Relaxed structures from a DFT study of gaseous MoOCl2; name: dichlorooxomolybdenum

They can include metastable forms and fragments. An ion may have rearranged or come apart. Learned potentials proposed many of the starting structures.

The cation of MoOCl2 (2 Cl, 1 Mo and 1 O atoms, charge +1, doublet), relaxed in ωB97X-D3(BJ):
4
pbc="F F F"
Mo -0.109 -0.141 0.41
O 0.43 -1.603 -0.023
Cl -1.819 0.434 -0.789
Cl 1.498 1.31 0.401

The anion of MoOCl2 (2 Cl, 1 Mo and 1 O atoms, charge -1, doublet), relaxed in ωB97X-D3(BJ):
4
pbc="F F F"
Mo 0.044 -0.148 -0.018
O 0.515 -1.727 -0.208
Cl -2.137 0.472 -0.607
Cl 1.578 1.403 0.833
